Relaxed structures: amorphous In54Zn25Sn21 oxide

A learned potential made each cell by melting and quenching, and DFT then relaxed it at 0 K.

A cell of the glass, with its volume free (In22O61Sn9Zn10), relaxed in r2SCAN+rVV10:
102
Lattice="10.919 0 0 0 10.919 0 0 0 10.919" pbc="T T T"
O 2.99 9.216 0.143
O 2.704 6.305 0.201
In 6.261 9.08 0.413
O 10.645 8.551 0.575
In 8.842 1.162 0.823
In 0.824 6.649 1.039
Sn 6.83 3.997 1.055
O 10.859 1.193 1.226
Sn 4.386 5.927 1.267
O 2.345 2.63 1.416
In 4.234 1.468 1.698
O 2.481 0.11 1.752
O 9.114 6.72 1.808
O 5.177 10.32 1.909
O 6.206 5.584 2.124
Sn 3.256 9.263 2.126
O 7.612 8.909 2.202
O 8.431 3.773 2.307
O 5.775 2.779 2.401
O 4.554 7.67 2.548
O 1.672 8.01 2.465
In 9.78 8.727 2.469
O 0.499 5.284 2.629
Zn 7.238 7.048 2.635
O 8.211 0.835 2.795
O 3.551 4.952 2.757
In 1.41 1.406 2.919
In 9.507 5.438 3.408
In 6.799 10.282 3.526
O 0.068 10.186 3.627
O 3.532 1.635 3.801
Zn 1.959 5.28 3.811
In 7.567 2.612 3.87
In 4.408 3.586 4.04
O 3.219 9.439 4.198
O 10.112 7.568 4.332
O 0.338 1.992 4.525
O 7.578 6.838 4.512
In 1.172 8.381 4.474
Sn 4.367 7.654 4.576
O 6.062 0.804 4.796
Sn 10.11 0.394 5.045
O 8.734 4.449 5.032
O 2.552 6.83 5.024
O 8.441 10.075 5.147
O 2.64 4.065 5.222
O 5.709 9.009 5.219
O 6.11 3.488 5.253
In 4.123 0.164 5.386
O 4.95 5.932 5.406
O 8.759 1.844 5.522
In 6.949 5.408 5.933
In 8.532 8.107 5.884
Zn 1.702 2.596 6.001
Zn 9.756 3.508 6.295
O 2.434 0.89 6.353
O 1.006 8.728 6.449
In 7.315 0.702 6.529
In 3.3 5.514 6.744
O 10.739 0.121 6.947
Zn 5.4 3.093 7.129
O 3.702 9.69 7.055
O 0.342 2.898 7.348
O 6.984 7.193 7.262
O 5.518 1.23 7.523
In 5.532 8.81 7.505
Sn 1.744 10.299 7.455
O 1.442 5.741 7.69
O 3.829 3.84 7.833
O 9.478 8.249 7.787
O 7.323 9.966 7.809
O 6.658 4.471 7.904
O 9.524 4.801 7.905
In 0.367 7.42 8.017
O 4.415 6.947 8.143
O 8.179 1.663 8.283
Zn 10.177 1.341 8.377
Sn 0.394 4.399 8.799
O 1.599 8.823 8.965
In 8.249 3.611 9.072
In 6.34 6.226 9.149
Sn 8.679 9.466 9.2
In 6.314 0.905 9.454
O 5.216 9.801 9.533
O 1.777 0.539 9.561
Zn 3.879 3.456 9.715
In 3.355 7.722 9.716
O 10.105 10.722 9.701
O 1.933 3.656 9.845
O 10.317 2.833 9.912
O 10.851 6.113 10.014
Zn 3.589 10.82 10.026
O 7.771 7.934 10.111
O 4.521 1.59 10.473
O 7.737 5.15 10.457
Zn 0.837 9.845 10.59
O 7.618 10.634 10.684
Sn 1.153 2.102 10.814
O 7.414 2.434 10.781
Zn 9.067 6.582 10.775
O 5.271 7.245 10.811
O 5.078 4.459 10.883

A cell of the glass, with its volume free (In22O61Sn9Zn10), relaxed in r2SCAN+rVV10:
102
Lattice="10.9182 0 0 0 10.9182 0 0 0 10.9182" pbc="T T T"
O 5.738 4.953 0.05
O 5.951 8.048 0.042
O 5.816 2.204 0.292
O 3.211 1.892 0.433
O 8.681 1.592 0.557
In 10.692 0.776 0.755
O 4.533 10.389 0.818
O 8.479 7.081 0.92
O 3.277 7.951 0.931
O 1.54 10.58 1.014
In 4.377 3.686 1.142
O 0.363 2.85 1.216
Zn 6.751 6.073 1.191
In 9.186 3.521 1.464
O 10.613 5.483 1.58
In 6.855 1.07 1.683
O 2.64 4.995 1.717
O 7.397 9.953 1.769
In 1.476 8.637 1.884
In 5.487 8.826 1.947
Sn 3.154 0.542 1.995
O 8.025 5.062 2.444
O 10.438 8.306 2.39
O 5.511 6.819 2.696
O 7.751 2.472 2.849
Sn 9.402 6.586 2.798
O 10.344 0.507 2.941
In 1.179 3.762 2.934
O 5.018 0.99 3.054
O 4.975 4.027 3.091
O 2.262 1.808 3.325
In 9.16 9.67 3.324
O 2.538 10.07 3.388
In 3.589 5.772 3.53
O 8.037 7.878 3.572
Zn 6.846 3.98 3.701
O 2.14 7.412 3.673
O 10.191 3.554 3.82
O 5.462 9.179 4.037
Zn 3.881 2.747 4.227
In 9.111 1.758 4.302
O 2.506 4.241 4.436
Zn 6.051 0.097 4.542
In 1.1 0.337 4.559
Sn 6.411 7.295 4.566
In 3.521 8.74 4.622
O 10.109 6.33 4.701
O 8.041 10.85 4.687
O 10.777 9.435 4.973
O 7.006 5.44 5.056
O 4.502 6.844 5.254
O 7.897 2.994 5.544
In 9.377 4.559 5.545
In 0.762 7.557 5.551
O 10.452 1.087 5.827
O 4.919 2.963 5.885
Zn 9.503 10.317 6.233
O 2.289 0.899 6.32
Zn 5.744 4.775 6.298
O 7.062 8.112 6.269
O 2.603 8.761 6.42
O 5.761 0.251 6.461
O 1.812 6.066 6.578
In 6.601 2.069 6.971
Zn 3.426 2.393 7.008
O 10.444 3.587 7.28
In 3.548 7.004 7.298
In 8.698 7.461 7.289
O 8.779 5.457 7.363
O 10.728 7.831 7.445
In 6.5 9.673 7.65
Zn 2.555 10.312 7.567
In 0.438 1.6 7.656
Zn 1.123 4.766 7.707
O 4.526 5.231 7.678
O 8.662 9.695 7.813
O 1.996 3.017 8.137
O 6.789 3.948 8.12
O 8.387 1.834 8.176
O 0.726 10.432 8.249
O 5.104 8.289 8.253
Sn 8.808 3.787 8.505
O 4.805 2.224 8.605
Sn 10.638 8.987 9.103
Sn 5.129 4.206 9.228
O 3.622 10.422 9.217
O 2.89 7.338 9.267
O 8.989 7.59 9.42
O 6.579 10.69 9.638
Zn 8.427 0.737 9.709
O 10.907 1.804 9.717
O 0.695 5.142 9.784
Sn 4.195 8.629 10.046
Sn 4.803 0.866 10.108
O 3.334 4.311 10.2
In 1.537 3.088 10.272
O 8.918 4.502 10.362
O 9.587 10.13 10.468
Sn 10.019 6.222 10.647
O 0.491 7.778 10.666
In 7.892 8.892 10.847
In 2.303 6.159 10.851

A cell of the glass, with its volume free (In22O60Sn8Zn11), relaxed in r2SCAN+rVV10:
101
Lattice="10.8198 0 0 0 10.8198 0 0 0 10.8198" pbc="T T T"
Sn 1.997 1.492 0.002
O 6.493 1.796 0.011
O 0.302 5.876 0.223
O 9.153 10.654 0.216
O 8.652 7.496 0.295
O 6.482 9.652 0.394
In 1.824 4.501 0.946
O 1.074 8.37 0.882
Zn 4.932 2.667 1.028
O 5.727 6.449 1.241
O 3.899 8.935 1.197
Sn 7.295 0.469 1.264
O 8.291 4.587 1.345
O 3.002 2.569 1.43
O 1.225 0.406 1.466
In 7.19 8.088 1.739
O 0.502 3.203 1.914
O 8.759 1.488 2.195
In 10.134 10.527 2.17
O 2.621 5.806 2.445
O 5.643 0.838 2.488
Sn 1.127 7.346 2.544
In 4.211 7.274 2.545
In 9.421 3.376 2.618
O 8.073 9.839 2.593
O 5.074 3.657 2.717
In 6.65 5.074 2.699
In 4.137 10.175 2.844
In 1.707 1.802 3.049
O 7.934 6.706 3.251
O 10.568 8.717 3.282
O 5.647 8.736 3.376
O 0.045 6.081 3.622
O 2.557 8.39 3.551
O 0.176 0.556 3.91
O 7.488 3.51 3.97
O 5.173 6.056 4.033
In 5.831 2.143 4.115
In 3.625 4.581 4.123
O 3.005 0.376 4.202
Zn 7.232 10.033 4.372
Sn 9.47 7.362 4.481
O 2.068 3.178 4.553
O 10.138 3.45 4.607
In 1.287 9.75 4.829
Zn 6.212 7.388 5
Zn 0.767 4.792 5.249
O 7.881 8.368 5.299
O 4.634 3.172 5.446
O 5.945 0.412 5.466
O 8.581 0.184 5.574
In 10.145 1.563 5.567
O 2.561 5.683 5.57
In 8.466 4.266 5.663
O 10.592 8.472 5.941
O 9.699 5.943 5.976
Zn 4.346 10.161 6.21
In 2.508 2.172 6.363
O 5.088 8.275 6.382
O 2.5 9.067 6.401
O 0.93 0.608 6.454
O 6.904 5.395 6.477
Zn 9.02 9.388 6.688
In 3.289 7.178 6.787
O 8.924 2.652 6.978
In 7.358 0.975 7.108
O 0.962 3.73 7.123
In 5.326 4.18 7.111
O 3.421 0.57 7.409
Zn 10.681 7.066 7.418
O 3.63 3.109 7.93
Zn 7.869 6.227 7.93
Zn 6.205 8.574 7.917
O 6.386 2.561 8.047
O 8.081 8.16 8.042
In 1.664 10.14 8.044
O 4.344 5.741 8.084
O 1.634 6.555 8.146
Zn 10.173 3.837 8.164
O 8.785 10.777 8.32
In 2.37 4.615 8.55
O 5.681 10.39 8.572
O 9.67 5.719 8.651
In 4.735 1.517 8.818
O 0.122 8.594 8.91
O 2.88 8.896 9.307
O 0.84 0.727 9.385
In 9.692 1.307 9.626
O 7.171 5.403 9.629
O 5.451 7.774 9.553
In 9.004 9.012 9.72
O 9.173 3.27 9.804
Zn 7.085 3.389 9.853
O 1.59 3.322 10.025
Sn 1.541 7.47 10.017
Sn 5.114 5.894 10.105
Sn 4.642 9.496 10.235
O 5.035 3.913 10.304
O 3.792 0.619 10.437
O 2.989 5.968 10.465
Sn 9.129 5.577 10.624

A cell of the glass, with its volume free (In22O61Sn9Zn10), relaxed in r2SCAN+rVV10:
102
Lattice="10.9345 0 0 0 10.9345 0 0 0 10.9345" pbc="T T T"
O 1.572 1.524 0.041
O 6.301 8.668 0.131
O 0.562 9.478 0.256
O 5.672 3.102 0.45
O 2.672 4.052 0.453
Sn 2.309 10.492 0.482
Sn 7.004 10.458 0.734
O 4.091 0.597 0.797
Zn 4.58 8.016 0.768
O 1.968 6.614 1.008
Zn 9.081 4.633 1.266
O 9.72 6.635 1.263
In 7.475 7.069 1.31
O 10.712 3.637 1.353
O 8.019 1.009 1.561
O 7.197 5.004 1.742
O 3.308 9.108 1.763
In 0.776 2.076 2.115
Zn 2.311 4.862 2.205
O 1.912 0.383 2.372
In 5.966 3.3 2.508
O 5.975 10.34 2.475
O 5.652 7.418 2.62
O 8.249 8.432 2.653
In 4.061 0.18 2.833
In 2.32 7.674 2.921
O 4.305 4.623 3.006
O 10.402 0.971 3.325
In 10.034 7.498 3.328
O 1.055 6.034 3.389
Sn 8.451 0.987 3.528
O 0.676 8.797 3.532
O 7.639 2.812 3.626
O 1.652 3.41 3.581
O 4.765 1.947 3.76
Sn 6.598 8.929 3.758
In 0.967 10.718 4.196
O 9.439 5.711 4.312
In 5.305 5.979 4.289
Zn 3.461 3.364 4.509
O 7.939 10.242 4.502
Sn 0.263 4.629 4.574
O 3.049 10.691 4.614
O 3.554 7.344 4.656
O 6.711 7.45 5.119
O 5.469 9.76 5.335
O 10.18 3.249 5.518
Zn 4.531 0.866 5.582
O 8.519 1.348 5.626
O 6.978 5.024 5.602
O 9.533 8.101 5.615
Zn 3.485 9.114 5.578
In 8.057 3.357 5.664
O 4.262 4.807 5.795
Sn 8.372 6.502 5.972
O 0.541 0.233 6.179
O 3.225 2.298 6.207
O 1.188 5.216 6.215
In 2.875 6.284 6.49
In 7.372 10.824 6.531
O 1.746 8.307 6.662
Zn 5.847 8.274 6.757
In 10.711 9.147 6.947
O 5.824 1.328 7.012
In 10.038 1.654 7.073
O 9.459 5.463 7.338
O 3.514 10.411 7.32
In 4.547 3.419 7.491
In 2.081 1.149 7.556
O 4.204 7.624 7.625
O 7.186 6.964 7.681
Zn 0.3 4.721 7.809
O 9.289 10.616 7.781
O 8.331 2.831 7.878
O 6.538 9.611 8.056
O 0.625 2.658 8.155
O 3.298 5.057 8.366
Sn 2.628 8.903 8.414
Zn 5.17 6.22 8.639
In 5.028 0.12 8.709
In 8.036 4.944 8.711
O 1.087 10.359 8.653
O 5.978 4.417 8.754
O 3.753 1.887 8.873
O 10.014 8.291 8.997
In 7.758 8.287 9.273
O 1.83 7.381 9.385
O 0.594 5.11 9.726
Sn 10.246 10.295 9.754
In 7.884 2.118 9.893
O 9.821 1.281 10.036
O 3.605 9.72 9.957
O 6.484 0.668 10.1
In 0.103 3.051 10.247
Sn 2.607 5.667 10.182
O 7.478 6.381 10.237
O 8.857 3.871 10.352
O 4.547 6.35 10.588
In 0.133 7.28 10.721
O 8.6 9.649 10.709
In 3.747 2.408 10.872
Zn 5.982 4.957 10.93
